Relaxed structures from a DFT study of Na on Al's site in ScAl7N8 (Cm)

They can include metastable forms and reference structures, such as a clean host or a free molecule. Learned potentials proposed many of the starting structures, and made any amorphous part.

A periodic cell (28 Al, 32 N and 4 Sc atoms), relaxed in r2SCAN:
64
Lattice="-5.0116 6.3218 5.4805 5.0116 6.3218 -5.4805 -5.0257 6.3218 -5.484" pbc="T T T"
Al 0.019 11.044 -8.215
N -0.638 9.483 -7.419
Al -2.522 9.483 -7.325
Al -2.448 12.644 -7.308
N -0.531 12.644 -7.305
Al -2.522 15.805 -7.325
N -2.958 6.322 -5.484
Al 0.025 6.322 -5.454
N 1.979 6.322 -5.464
Sc 5.005 6.322 -5.481
Al -4.993 9.483 -5.456
N -3.039 9.483 -5.466
Sc -0.013 9.483 -5.482
N 2.061 9.483 -5.482
N -2.958 12.644 -5.484
Al -4.993 15.805 -5.456
N -3.039 15.805 -5.466
N -0.59 7.809 -4.493
Al -2.472 7.887 -4.537
Al 2.546 7.917 -4.536
N -5.608 7.995 -4.495
N -5.608 10.97 -4.495
Al -2.472 11.078 -4.537
N -0.59 11.156 -4.493
Al -2.472 14.209 -4.537
N -5.608 14.317 -4.495
N -5.608 17.292 -4.495
N -3.084 4.727 -2.725
Al 0.026 4.761 -2.733
N 1.935 4.756 -2.723
Al -4.993 7.922 -2.735
N -3.084 7.917 -2.725
Al 0.026 7.883 -2.733
N 1.935 7.888 -2.723
Al -4.993 11.044 -2.735
N -3.084 11.049 -2.725
Al 0.026 11.083 -2.733
Al -4.993 14.243 -2.735
N -3.084 14.238 -2.725
N -0.631 6.322 -1.937
N -5.65 9.483 -1.939
N -0.631 12.644 -1.937
Al -2.441 3.161 -1.826
N -0.524 3.161 -1.823
Al -2.515 6.322 -1.843
Al -2.441 9.483 -1.826
N -0.524 9.483 -1.823
Al -7.46 12.644 -1.828
N -5.542 12.644 -1.825
Al -2.515 12.644 -1.843
Al -4.987 6.322 0.027
N -3.032 6.322 0.016
Sc -0.006 6.322 0
Sc -5.025 9.483 -0.002
N -2.951 9.483 -0.001
Al -2.465 4.726 0.945
Al -2.465 7.917 0.945
Al -2.465 11.048 0.945
Al -7.484 11.078 0.943
N -5.601 7.809 0.988
N -5.601 11.156 0.988
Al -4.986 7.883 2.748
N -3.077 4.756 2.757
N -3.076 7.888 2.757

A periodic cell (27 Al, 32 N, 1 Na and 4 Sc atoms, charge -2), relaxed in r2SCAN:
64
Lattice="-5.0116 6.3218 5.4805 5.0116 6.3218 -5.4805 -5.0257 6.3218 -5.484" pbc="T T T"
Al 0.047 11.05 -8.207
Al -2.533 9.478 -7.352
N -0.635 9.486 -7.412
Al -2.534 15.811 -7.353
Na -2.455 12.643 -7.324
N -0.209 12.644 -7.287
Al 0.037 6.323 -5.462
N 1.991 6.323 -5.471
Sc 4.976 6.322 -5.472
Al -4.989 9.488 -5.459
N -3.041 9.493 -5.475
Sc -0.004 9.493 -5.477
N 2.063 9.522 -5.521
Al -4.989 15.801 -5.459
N -3.041 15.797 -5.475
N -3.079 12.644 -5.216
Al -2.48 7.894 -4.566
N -0.617 7.807 -4.541
N -5.606 8.001 -4.492
Al 2.535 7.958 -4.547
N -5.611 10.952 -4.482
Al -2.486 11.09 -4.504
N -0.584 11.159 -4.48
Al -2.486 14.199 -4.504
N -5.611 14.337 -4.481
N -5.606 17.286 -4.491
N 1.827 4.522 -2.877
N 1.828 8.123 -2.877
N -3.05 4.697 -2.768
Al 0.014 4.746 -2.766
N -3.05 7.949 -2.768
Al 0.014 7.9 -2.766
Al -4.966 7.917 -2.727
Al -4.982 11.038 -2.734
N -3.082 11.028 -2.682
Al 0.036 11.08 -2.724
Al -4.981 14.251 -2.734
N -3.081 14.261 -2.682
N -0.657 6.323 -1.976
Al -2.585 6.323 -1.856
N -5.647 9.481 -1.932
N -0.636 12.645 -1.935
N -0.538 3.146 -1.811
Al -2.432 3.174 -1.833
Al -2.433 9.471 -1.832
N -0.539 9.499 -1.812
Al -7.454 12.645 -1.821
N -5.535 12.645 -1.831
Al -2.519 12.644 -1.848
Al -4.944 6.322 0.032
Sc -0.026 6.323 -0.006
N -2.95 9.445 -0.039
Sc -5.017 9.474 0.003
N -8.002 12.645 -0.012
N -2.977 6.323 0.053
Al -2.477 11.01 0.934
Al -7.491 11.074 0.914
N -5.629 11.161 0.939
Al -2.456 4.724 0.96
N -5.595 7.808 1
Al -2.456 7.921 0.961
N -3.071 4.794 2.77
Al -4.976 7.887 2.756
N -3.071 7.854 2.771

A periodic cell (27 Al, 32 N, 1 Na and 4 Sc atoms, atomic moments summing to 1.4 μB), relaxed in r2SCAN:
64
Lattice="-5.0116 6.3218 5.4805 5.0116 6.3218 -5.4805 -5.0257 6.3218 -5.484" pbc="T T T"
Al 0.053 11.003 -8.236
N -0.639 9.485 -7.414
Na -2.496 12.646 -7.366
Al -2.52 9.443 -7.322
N -0.234 12.645 -7.286
Al 0.027 6.322 -5.459
N 1.983 6.323 -5.467
Al -4.991 9.496 -5.458
N -3.043 9.486 -5.469
Sc -0.01 9.488 -5.477
N 2.059 9.52 -5.511
Sc -5.008 12.644 -5.47
Al -4.993 15.793 -5.458
N -3.044 15.803 -5.467
N -3.02 12.646 -5.241
Al -2.485 7.887 -4.564
Al 2.552 7.952 -4.602
N -0.619 7.806 -4.524
N -5.608 8 -4.496
N -5.612 10.963 -4.482
Al -2.479 11.078 -4.496
N -0.583 11.148 -4.476
Al -2.478 14.212 -4.493
N -5.611 14.325 -4.483
N -5.607 17.288 -4.498
N 1.823 4.489 -2.9
N 1.819 8.164 -2.903
Al -0.021 4.739 -2.76
Al -0.032 7.904 -2.76
Al -4.955 7.964 -2.755
N -3.057 4.727 -2.744
N -3.055 7.919 -2.746
Al -4.985 11.047 -2.732
N -3.086 11.024 -2.685
Al 0.024 11.082 -2.72
Al -4.986 14.241 -2.732
N -3.087 14.264 -2.683
N -0.603 6.322 -1.954
N -5.65 9.48 -1.931
Al -2.524 12.644 -1.852
N -0.642 12.645 -1.936
Al -2.44 3.17 -1.828
N -0.541 3.155 -1.813
Al -2.504 6.323 -1.842
Al -7.527 9.53 -1.833
Al -2.44 9.476 -1.828
N -0.539 9.491 -1.815
Al -7.45 12.645 -1.821
N -5.538 12.644 -1.824
N -3.004 6.322 0.026
N -2.95 9.447 -0.033
Sc -5.017 9.48 0.007
N -7.99 12.644 -0.013
Sc -0.019 12.644 -0.003
Al -4.961 6.323 0.088
Al -2.461 11.013 0.886
Al -7.496 11.081 0.919
Al -2.456 4.729 0.952
N -5.594 7.82 1.006
Al -2.456 7.917 0.952
N -5.631 11.162 0.958
N -3.08 4.786 2.759
Al -4.986 7.886 2.761
N -3.079 7.856 2.759

A periodic cell (27 Al, 32 N, 1 Na and 4 Sc atoms, charge +2), relaxed in r2SCAN:
64
Lattice="-5.0116 6.3218 5.4805 5.0116 6.3218 -5.4805 -5.0257 6.3218 -5.484" pbc="T T T"
Al 0.111 11.035 -8.208
N -0.657 9.521 -7.405
Na -2.129 12.875 -7.44
Al -2.49 9.348 -7.139
N -3.426 11.725 -6.089
Al 0.043 6.333 -5.479
Sc -4.975 6.359 -5.473
Sc 0.022 9.495 -5.46
N 2.076 9.534 -5.508
Al -4.971 15.83 -5.479
N -3.027 15.834 -5.499
N -3.046 9.267 -5.368
Al -4.986 9.43 -5.418
Al -2.407 7.788 -4.494
N -0.563 7.8 -4.541
N -5.638 7.97 -4.467
Al 2.522 7.97 -4.54
N -5.568 10.944 -4.5
Al -2.483 10.851 -4.542
N -0.64 11.193 -4.512
N -5.549 14.373 -4.487
N -5.626 17.324 -4.465
Al -2.397 14.55 -4.357
N 1.807 8.142 -2.869
N -2.998 4.659 -2.79
Al -0.002 7.941 -2.76
Al -4.903 7.975 -2.754
N -3.039 7.998 -2.759
N -3.075 11.085 -2.765
Al -0.222 4.839 -2.666
Al -4.981 11.071 -2.744
Al 0.028 11.116 -2.738
Al -5 14.266 -2.723
N -3.091 14.271 -2.7
N -0.824 6.423 -2.003
Al -7.544 9.529 -1.908
N -5.643 9.509 -1.948
Al -2.415 9.494 -1.882
Al -2.487 12.671 -1.9
N -0.616 12.674 -1.924
Al -2.424 3.187 -1.787
N -0.514 3.15 -1.81
N -4.985 6.333 -1.791
Al -2.764 6.361 -1.849
N -0.538 9.555 -1.809
Al -7.44 12.65 -1.836
N -5.53 12.666 -1.843
N 1.554 4.748 -1.739
Sc -0.34 6.344 -0.076
Sc -4.996 9.47 -0.04
N -2.935 9.478 -0.035
N -7.928 12.603 -0.012
N -3.028 12.676 -0.036
Al -4.863 6.316 0.064
N -2.893 6.355 0.113
Al -2.345 11.084 0.542
Al -7.418 11.095 0.913
Al -2.438 4.713 0.982
N -5.646 7.787 0.975
Al -2.413 7.979 0.991
N -5.513 11.143 0.99
N -3.078 4.82 2.75
Al -4.966 7.892 2.758
N -3.07 7.931 2.764

A periodic cell (27 Al, 32 N, 1 Na and 4 Sc atoms, charge +2, atomic moments summing to 1.4 μB), relaxed in r2SCAN:
64
Lattice="-5.0116 6.3218 5.4805 5.0116 6.3218 -5.4805 -5.0257 6.3218 -5.484" pbc="T T T"
Al 0.117 11.031 -8.207
Na -2.067 12.938 -7.532
N -0.664 9.516 -7.405
N -3.374 11.171 -7.288
Al -2.496 9.347 -7.15
N -3.234 11.777 -6.134
Al 0.039 6.331 -5.468
Sc -4.997 6.357 -5.471
N 1.983 6.355 -5.506
Sc 0.022 9.489 -5.456
N 2.069 9.539 -5.51
Al -4.983 15.824 -5.475
N -3.035 15.834 -5.498
N -3.071 9.293 -5.383
Al -5.015 9.441 -5.425
Al -2.426 7.797 -4.504
N -0.585 7.797 -4.538
N -5.644 7.976 -4.458
Al 2.51 7.984 -4.539
Al -2.476 10.837 -4.508
N -5.59 10.961 -4.504
N -0.648 11.18 -4.505
N -5.542 14.34 -4.499
N -5.625 17.315 -4.46
Al -2.401 14.546 -4.361
N 1.775 8.167 -2.877
N -2.987 4.653 -2.788
Al -0.026 7.939 -2.757
Al -4.881 7.979 -2.754
N -3.019 7.998 -2.754
N -3.095 11.082 -2.757
Al -5.005 11.067 -2.743
Al 0.03 11.11 -2.732
Al -5.011 14.254 -2.724
N -3.107 14.255 -2.707
Al -0.27 4.795 -2.649
N -0.805 6.399 -1.961
Al -7.555 9.536 -1.91
N -5.649 9.498 -1.943
Al -2.419 9.499 -1.862
Al -2.494 12.664 -1.892
N -0.623 12.667 -1.925
N -0.542 3.128 -1.808
Al -2.437 3.166 -1.79
N -4.959 6.331 -1.799
Al -2.768 6.352 -1.822
N -0.548 9.554 -1.802
Al -7.45 12.654 -1.832
N -5.54 12.66 -1.831
Sc -0.173 6.316 -0.078
Sc -4.997 9.465 -0.033
N -2.935 9.476 -0.02
N -7.948 12.608 -0.011
Al -4.88 6.309 0.063
N -2.938 6.354 0.118
Al -2.358 11.082 0.583
Al -7.429 11.096 0.911
Al -2.443 4.736 0.972
N -5.654 7.782 0.974
Al -2.406 7.948 0.973
N -5.517 11.139 1.002
N -3.082 4.828 2.752
Al -4.977 7.887 2.756
N -3.075 7.938 2.758

A periodic cell (27 Al, 32 N, 1 Na and 4 Sc atoms, charge +4), relaxed in r2SCAN:
64
Lattice="-5.0116 6.3218 5.4805 5.0116 6.3218 -5.4805 -5.0257 6.3218 -5.484" pbc="T T T"
Al 0.008 10.982 -8.192
N -0.637 9.452 -7.396
Al -2.524 15.754 -7.359
Al 2.501 9.377 -7.276
Al -2.378 9.039 -7.093
N -0.704 12.692 -7.143
N -1.851 13.268 -6.545
N -2.676 12.603 -5.678
Al -0.021 6.316 -5.467
Sc -5.015 6.357 -5.486
N -3.074 9.442 -5.456
Al -5.037 9.493 -5.456
N 2.084 9.475 -5.495
Sc -4.906 12.653 -5.514
Al -4.988 15.758 -5.475
N -3.074 15.79 -5.495
Sc 0.051 9.449 -5.42
Al -2.507 7.821 -4.501
N -0.648 7.79 -4.499
Al 2.545 7.921 -4.549
N -5.623 7.997 -4.494
N -5.574 11.021 -4.54
Al -2.388 10.962 -4.549
N -0.558 11.119 -4.458
N -5.594 14.277 -4.521
Al -2.414 14.307 -4.538
N -5.632 17.291 -4.457
N 1.84 7.989 -2.841
N -3.087 11.047 -2.792
Al -5.002 11.054 -2.758
Al -4.993 14.188 -2.768
N -3.105 14.212 -2.782
N -3.014 4.734 -2.718
Al -0.785 4.726 -2.724
N -3.156 7.873 -2.727
Al -0.009 7.923 -2.748
Al -5.047 7.986 -2.744
Al 0.044 11.055 -2.691
Na 1.898 5.725 -2.58
N -0.639 6.339 -1.909
Al -2.48 9.442 -1.912
N -5.651 9.515 -1.937
Al -7.454 12.549 -1.86
Al -2.516 12.641 -1.925
N -0.641 12.63 -1.918
N -0.568 3.144 -1.815
Al -2.552 6.392 -1.767
N -0.582 9.486 -1.806
N -5.55 12.638 -1.833
N -2.959 9.42 -0.067
N -3.046 6.315 0.035
Sc -5.027 9.483 -0.002
N -7.987 12.645 -0.048
N -3.06 12.629 -0.019
Al -4.903 6.311 0.235
Al -2.306 11.016 0.391
Al -7.56 11.068 0.826
Al -2.437 4.715 0.943
Al -2.439 7.897 0.935
N -5.578 7.826 1.048
N -5.662 11.153 0.969
N -3.072 4.726 2.736
N -3.078 7.833 2.738
Al -4.984 7.882 2.786

A periodic cell (27 Al, 32 N, 1 Na and 4 Sc atoms, charge +4, atomic moments summing to 1.4 μB), relaxed in r2SCAN:
64
Lattice="-5.0116 6.3218 5.4805 5.0116 6.3218 -5.4805 -5.0257 6.3218 -5.484" pbc="T T T"
Al 0.039 11.009 -8.187
N -0.624 9.467 -7.411
Al 2.499 9.358 -7.258
Al -2.378 9.098 -7.102
N -0.614 12.631 -7.093
N -2.008 12.759 -6.848
N -2.658 12.615 -5.627
Al -0.031 6.323 -5.466
Sc -4.992 6.376 -5.48
N 2.077 9.482 -5.48
Sc -4.877 12.631 -5.52
Al -4.963 15.752 -5.464
N -3.049 15.779 -5.492
Al -5.026 9.499 -5.44
N -3.061 9.464 -5.445
Sc 0.037 9.468 -5.427
Al 2.567 7.935 -4.559
Al -2.501 7.841 -4.496
N -0.639 7.802 -4.489
N -5.612 8.002 -4.467
N -5.577 11.019 -4.523
Al -2.383 10.995 -4.52
N -5.572 14.266 -4.525
Al -2.399 14.281 -4.536
N -5.576 17.294 -4.469
N -0.546 11.115 -4.436
Na 1.579 5.76 -2.915
N 1.813 8.062 -2.857
N -3.086 11.047 -2.762
Al -4.989 14.191 -2.768
N -3.1 14.207 -2.778
N -2.974 4.727 -2.709
Al -0.863 4.721 -2.698
N -3.153 7.878 -2.714
Al -5.051 7.961 -2.709
Al -0.054 7.952 -2.727
Al -5 11.05 -2.746
Al 0.047 11.074 -2.683
N -0.649 6.349 -1.906
Al -2.482 9.448 -1.897
Al -7.528 9.487 -1.866
N -5.653 9.502 -1.915
Al -7.446 12.579 -1.851
Al -2.517 12.645 -1.908
N -0.64 12.645 -1.907
N -0.574 3.14 -1.799
N -0.579 9.508 -1.787
N -5.543 12.641 -1.826
Al -2.554 6.407 -1.739
N -2.941 9.424 -0.05
Sc -5.009 9.498 0.019
N -3.051 12.624 0.012
N -7.968 12.655 -0.038
N -3.044 6.324 0.058
Al -4.919 6.311 0.213
Al -2.246 11.01 0.373
Al -7.548 11.069 0.823
Al -2.437 4.733 0.947
Al -2.423 7.896 0.944
N -5.57 7.836 1.03
N -5.648 11.166 0.996
N -3.068 4.75 2.748
N -3.07 7.858 2.749
Al -4.982 7.893 2.78

A periodic cell (27 Al, 32 N, 1 Na and 4 Sc atoms, charge -1, atomic moments summing to 0.7 μB), relaxed in r2SCAN:
64
Lattice="-5.0116 6.3218 5.4805 5.0116 6.3218 -5.4805 -5.0257 6.3218 -5.484" pbc="T T T"
Al 0.047 11.033 -8.218
N -0.636 9.486 -7.412
Al -2.525 9.464 -7.337
Na -2.473 12.645 -7.337
N -0.228 12.644 -7.284
Al 0.031 6.323 -5.463
N 1.985 6.323 -5.467
Sc 4.982 6.323 -5.478
Al -4.99 9.492 -5.459
N -3.041 9.49 -5.472
Sc -0.005 9.488 -5.476
N 2.063 9.522 -5.517
Al -4.99 15.797 -5.459
N -3.041 15.799 -5.472
N -3.053 12.644 -5.225
Al -2.483 7.89 -4.566
Al 2.543 7.955 -4.57
N -0.619 7.805 -4.532
N -5.605 8.002 -4.495
N -5.609 10.958 -4.481
Al -2.481 11.08 -4.498
N -0.583 11.154 -4.478
Al -2.481 14.208 -4.499
N -5.609 14.331 -4.482
N -5.605 17.287 -4.495
N 1.826 4.511 -2.886
N 1.826 8.134 -2.886
N -3.052 4.708 -2.759
Al -0.004 4.746 -2.764
N -3.052 7.938 -2.759
Al -0.003 7.9 -2.764
Al -4.965 7.934 -2.737
Al -4.983 11.042 -2.732
N -3.083 11.029 -2.684
Al 0.031 11.082 -2.721
Al -4.983 14.247 -2.732
N -3.083 14.261 -2.684
N -0.637 6.323 -1.966
Al -2.554 6.323 -1.852
Al -7.537 9.503 -1.857
N -5.648 9.481 -1.932
N -0.639 12.645 -1.936
Al -2.435 3.171 -1.831
N -0.538 3.151 -1.814
Al -2.436 9.475 -1.831
N -0.538 9.495 -1.814
Al -7.452 12.645 -1.821
N -5.537 12.645 -1.83
Al -2.522 12.645 -1.847
N -2.987 6.323 0.041
Sc -0.012 6.323 0.002
N -2.949 9.445 -0.037
Sc -5.017 9.479 0.005
N -7.998 12.645 -0.014
Al -4.953 6.323 0.055
Al -2.468 11.012 0.91
Al -7.494 11.078 0.914
N -5.63 11.163 0.948
Al -2.455 4.725 0.958
N -5.594 7.814 1.002
Al -2.455 7.92 0.958
N -3.074 4.79 2.765
Al -4.98 7.886 2.759
N -3.074 7.856 2.765

A periodic cell (27 Al, 32 N, 1 Na and 4 Sc atoms, charge +1, atomic moments summing to 0.7 μB), relaxed in r2SCAN:
64
Lattice="-5.0116 6.3218 5.4805 5.0116 6.3218 -5.4805 -5.0257 6.3218 -5.484" pbc="T T T"
Al 0.095 11.034 -8.194
Na -2.137 12.941 -7.474
N -0.647 9.502 -7.398
Al -2.503 9.399 -7.158
N -3.3 11.799 -6.093
Al 0.038 6.323 -5.464
Sc -4.991 6.351 -5.469
N 1.983 6.355 -5.51
Sc 0.014 9.478 -5.45
N 2.064 9.538 -5.524
Al -4.987 15.825 -5.47
N -3.032 15.836 -5.497
N -3.056 9.269 -5.378
Al -4.99 9.449 -5.436
Al 2.521 7.99 -4.55
Al -2.491 10.875 -4.589
Al -2.425 7.794 -4.498
N -0.583 7.782 -4.528
N -5.636 7.977 -4.468
N -5.611 10.943 -4.494
N -0.634 11.175 -4.504
N -5.544 14.345 -4.495
N -5.633 17.315 -4.457
Al -2.413 14.514 -4.384
N 1.78 8.192 -2.896
N -3.018 4.663 -2.785
Al -4.897 7.969 -2.751
Al -4.998 11.063 -2.752
N -3.088 11.086 -2.783
Al -0.019 7.932 -2.748
N -3.032 7.992 -2.746
Al 0.026 11.11 -2.737
Al -5.007 14.257 -2.723
N -3.101 14.252 -2.716
Al -0.122 4.821 -2.628
N -0.804 6.396 -1.967
Al -7.552 9.548 -1.91
N -5.646 9.5 -1.938
Al -2.424 9.508 -1.877
Al -2.492 12.66 -1.899
N -0.62 12.669 -1.924
N -0.543 3.135 -1.814
Al -2.43 3.182 -1.805
N 1.667 4.785 -1.841
N -5.009 6.336 -1.799
Al -2.739 6.349 -1.828
N -0.549 9.554 -1.801
Al -7.449 12.665 -1.829
N -5.537 12.656 -1.83
Sc -0.162 6.302 -0.076
Sc -4.999 9.462 -0.024
N -2.936 9.482 -0.022
N -7.94 12.594 -0.003
Al -4.889 6.305 0.055
N -2.948 6.354 0.112
Al -2.376 11.086 0.623
Al -7.414 11.091 0.936
Al -2.452 4.732 0.969
N -5.655 7.779 0.976
Al -2.405 7.947 0.974
N -5.504 11.134 1.016
N -3.084 4.836 2.755
Al -4.974 7.896 2.76
N -3.069 7.941 2.759

A periodic cell (27 Al, 32 N, 1 Na and 4 Sc atoms, charge +1, atomic moments summing to 2.1 μB), relaxed in r2SCAN:
64
Lattice="-5.0116 6.3218 5.4805 5.0116 6.3218 -5.4805 -5.0257 6.3218 -5.484" pbc="T T T"
Al 0.064 11.009 -8.233
N -0.642 9.49 -7.419
Na -2.5 12.644 -7.353
Al -2.512 9.412 -7.303
N -0.244 12.644 -7.282
Al 0.017 6.323 -5.466
N 1.975 6.323 -5.455
Al -4.998 9.487 -5.458
N -3.046 9.488 -5.466
Sc -0.001 9.49 -5.487
N 2.066 9.518 -5.505
Al -4.997 15.802 -5.458
N -3.046 15.802 -5.466
N -3.02 12.645 -5.189
Al -2.484 7.883 -4.563
Al 2.564 7.947 -4.613
N -0.612 7.813 -4.527
N -5.606 7.996 -4.49
N -5.603 10.965 -4.488
Al -2.455 11.028 -4.474
N -0.579 11.153 -4.487
N -5.603 14.324 -4.488
Al -2.455 14.262 -4.474
N -5.607 17.293 -4.489
N 1.812 4.475 -2.895
N 1.812 8.171 -2.894
Al -0.061 4.732 -2.762
Al -0.061 7.913 -2.762
Al -4.948 7.958 -2.752
N -3.049 4.719 -2.745
N -3.049 7.928 -2.746
Al -4.995 11.048 -2.73
N -3.093 11.038 -2.688
Al 0.025 11.09 -2.723
Al -4.995 14.241 -2.73
N -3.093 14.251 -2.687
N -0.605 6.323 -1.961
Al -2.517 6.323 -1.853
N -5.653 9.477 -1.938
N -0.644 12.645 -1.935
N -0.539 3.146 -1.816
Al -2.442 3.166 -1.825
Al -2.441 9.48 -1.825
N -0.538 9.499 -1.817
Al -7.522 9.556 -1.823
Al -7.452 12.645 -1.827
N -5.543 12.645 -1.83
Al -2.521 12.644 -1.84
N -2.985 6.323 0.018
Sc -0.044 6.323 0.001
N -2.945 9.45 -0.024
Sc -5.013 9.477 -0.006
N -7.982 12.644 -0.017
Sc -0.012 12.644 -0.007
Al -4.93 6.323 0.082
Al -2.451 4.732 0.948
Al -2.451 7.913 0.948
Al -2.448 11.021 0.867
Al -7.495 11.084 0.918
N -5.591 7.814 0.994
N -5.623 11.154 0.954
N -3.081 4.784 2.749
N -3.081 7.861 2.749
Al -4.987 7.877 2.757

A periodic cell (27 Al, 32 N, 1 Na and 4 Sc atoms, charge +3, atomic moments summing to 0.7 μB), relaxed in r2SCAN:
64
Lattice="-5.0116 6.3218 5.4805 5.0116 6.3218 -5.4805 -5.0257 6.3218 -5.484" pbc="T T T"
Al -0.008 11.007 -8.163
N -0.621 9.449 -7.379
Al -2.542 15.734 -7.381
Al 2.508 9.387 -7.308
Al -2.364 9.052 -7.075
N -0.623 12.654 -7.119
N -1.834 13.249 -6.496
N -2.73 12.559 -5.624
Al -0.026 6.318 -5.47
Al -5.039 9.493 -5.458
N 2.108 9.496 -5.533
Sc -4.904 12.651 -5.527
Al -4.988 15.753 -5.469
N -3.07 15.774 -5.499
N -3.083 9.441 -5.446
Sc 0.075 9.441 -5.395
Al 2.54 7.946 -4.568
Al -2.397 14.244 -4.581
Al -2.534 7.819 -4.504
N -0.69 7.782 -4.521
N -5.622 7.994 -4.494
N -5.57 11.017 -4.536
Al -2.391 10.979 -4.541
N -0.549 11.111 -4.453
N -5.597 14.277 -4.515
N -5.646 17.279 -4.443
N 1.773 8.074 -2.933
Al -0.028 7.942 -2.776
Al -5.002 11.044 -2.757
N -3.089 11.039 -2.776
Al -4.982 14.19 -2.769
N -3.092 14.209 -2.795
N -3.016 4.734 -2.733
Al -0.757 4.739 -2.735
N -3.16 7.873 -2.722
Al -5.061 7.951 -2.727
Al 0.05 11.054 -2.692
Na 1.97 5.852 -2.526
N -0.649 6.353 -1.927
Al -2.49 9.443 -1.901
N -5.661 9.502 -1.948
Al -7.453 12.553 -1.853
Al -2.514 12.64 -1.929
N -0.638 12.631 -1.916
N -0.554 3.152 -1.828
Al -2.556 6.384 -1.769
N -0.598 9.495 -1.794
N -5.548 12.635 -1.836
N -2.973 9.418 -0.055
Sc -0.008 0.022 0.006
N -3.025 6.316 0.046
Sc -5.045 9.465 -0.011
N -8.007 12.631 -0.047
N -3.062 12.633 -0.026
Al -4.899 6.302 0.197
Al -2.325 11.014 0.411
Al -7.566 11.055 0.826
Al -2.431 4.72 0.941
Al -2.442 7.893 0.944
N -5.664 11.147 0.954
N -5.551 7.815 1.056
N -3.065 4.74 2.738
N -3.065 7.844 2.756
Al -4.972 7.881 2.788

A periodic cell (27 Al, 32 N, 1 Na and 4 Sc atoms, charge -2), relaxed in r2SCAN:
64
Lattice="-5.0116 6.3218 5.4805 5.0116 6.3218 -5.4805 -5.0257 6.3218 -5.484" pbc="T T T"
Al 0.02 11.036 -8.18
N -0.653 9.464 -7.426
Al -2.525 9.475 -7.327
Al -2.462 12.643 -7.301
N -0.548 12.642 -7.294
Al -2.526 15.809 -7.326
N 2.367 6.321 -5.474
Al -4.98 9.461 -5.46
N -3.057 9.49 -5.482
Sc -0.018 9.451 -5.472
N 2.07 9.46 -5.473
N -2.964 12.641 -5.474
Al -4.98 15.824 -5.46
N -3.056 15.794 -5.481
Sc -5.037 12.642 -5.449
Al -2.502 7.887 -4.523
Al 2.598 7.911 -4.526
N -5.552 8.015 -4.452
N -5.614 10.933 -4.546
Al -2.464 11.062 -4.547
N -0.589 11.16 -4.523
Al -2.464 14.221 -4.547
N -5.614 14.353 -4.546
N -5.551 17.27 -4.45
N -0.698 8.014 -4.35
Al -5.016 11.049 -2.778
Al 0.024 11.067 -2.764
Al -5.015 14.235 -2.779
N -3.103 4.729 -2.677
Al 0.015 4.733 -2.707
N 1.937 4.757 -2.718
Al -4.992 7.927 -2.701
N -3.104 7.912 -2.677
Al 0.014 7.908 -2.706
N 1.937 7.884 -2.718
N -3.085 11.043 -2.738
N -3.084 14.242 -2.738
N -5.639 12.643 -2.122
N -0.593 12.642 -2.015
N -0.614 6.319 -1.903
N -5.665 9.498 -1.945
Al -7.469 12.642 -1.853
Al -2.475 12.643 -1.858
N -0.528 3.123 -1.789
Al -2.437 3.151 -1.818
Al -2.5 6.321 -1.83
Al -2.438 9.49 -1.818
N -0.528 9.518 -1.787
Al -4.98 6.32 0.023
N -3.025 6.32 0.027
Sc -5.029 9.508 0.007
N -2.941 9.503 0.008
N -8.015 12.642 -0.013
Na -4.955 12.639 -0.005
Sc -0.127 12.642 -0.018
Al -2.46 4.709 0.942
Al -2.46 7.932 0.941
N -5.6 7.801 0.959
Al -7.513 11.075 0.958
Al -2.413 11.052 0.954
N -5.708 10.944 1.129
N -3.098 4.731 2.736
Al -4.987 7.895 2.717
N -3.098 7.911 2.736

A periodic cell (27 Al, 32 N, 1 Na and 4 Sc atoms), relaxed in r2SCAN:
64
Lattice="-5.0116 6.3218 5.4805 5.0116 6.3218 -5.4805 -5.0257 6.3218 -5.484" pbc="T T T"
Al 0.028 11.055 -8.18
N -0.635 9.482 -7.418
Al -2.517 9.486 -7.331
Al -2.458 12.653 -7.303
N -0.546 12.652 -7.3
N 2.406 6.33 -5.485
Sc -0.037 9.448 -5.469
Al -4.962 9.477 -5.475
N -3.032 9.497 -5.48
N 2.05 9.465 -5.481
N -2.969 12.653 -5.48
Al -4.961 15.827 -5.474
N -3.031 15.808 -5.479
Sc -5.044 12.652 -5.436
Al -2.462 11.083 -4.554
Al -2.462 14.222 -4.552
Al -2.538 7.883 -4.525
Al 2.609 7.938 -4.524
N -5.537 8.032 -4.462
N -5.625 10.932 -4.538
N -0.584 11.161 -4.527
N -5.625 14.372 -4.537
N -5.537 17.272 -4.461
N -0.7 7.941 -4.348
Al -4.995 11.028 -2.79
Al 0.034 11.068 -2.77
Al -4.996 14.274 -2.789
N -3.094 4.74 -2.687
Al 0.035 4.766 -2.685
N 1.947 4.765 -2.724
Al -4.985 7.927 -2.7
N -3.095 7.92 -2.686
Al 0.034 7.896 -2.682
N 1.946 7.897 -2.724
N -3.08 11.057 -2.743
N -3.081 14.248 -2.74
N -5.659 12.651 -2.173
N -0.58 12.653 -2.029
N -0.611 6.33 -1.887
N -5.648 9.498 -1.938
Al -7.508 12.652 -1.872
Al -2.458 12.652 -1.889
N -0.528 3.145 -1.806
Al -2.444 3.163 -1.822
Al -2.5 6.33 -1.827
Al -7.529 9.496 -1.85
Al -2.445 9.498 -1.822
N -0.528 9.518 -1.804
Na -4.887 12.653 -0.088
Al -4.975 6.331 0.02
N -3.025 6.33 0.025
Sc -5.047 9.538 0.01
N -2.961 9.515 0
N -8.02 12.653 -0.033
Sc -0.133 12.652 -0.026
Al -2.477 4.718 0.932
Al -2.477 7.942 0.933
N -5.596 7.824 0.953
Al -2.404 11.044 0.956
Al -7.547 11.102 0.954
N -5.708 11.047 1.127
N -3.092 4.735 2.732
Al -4.978 7.915 2.71
N -3.092 7.925 2.733
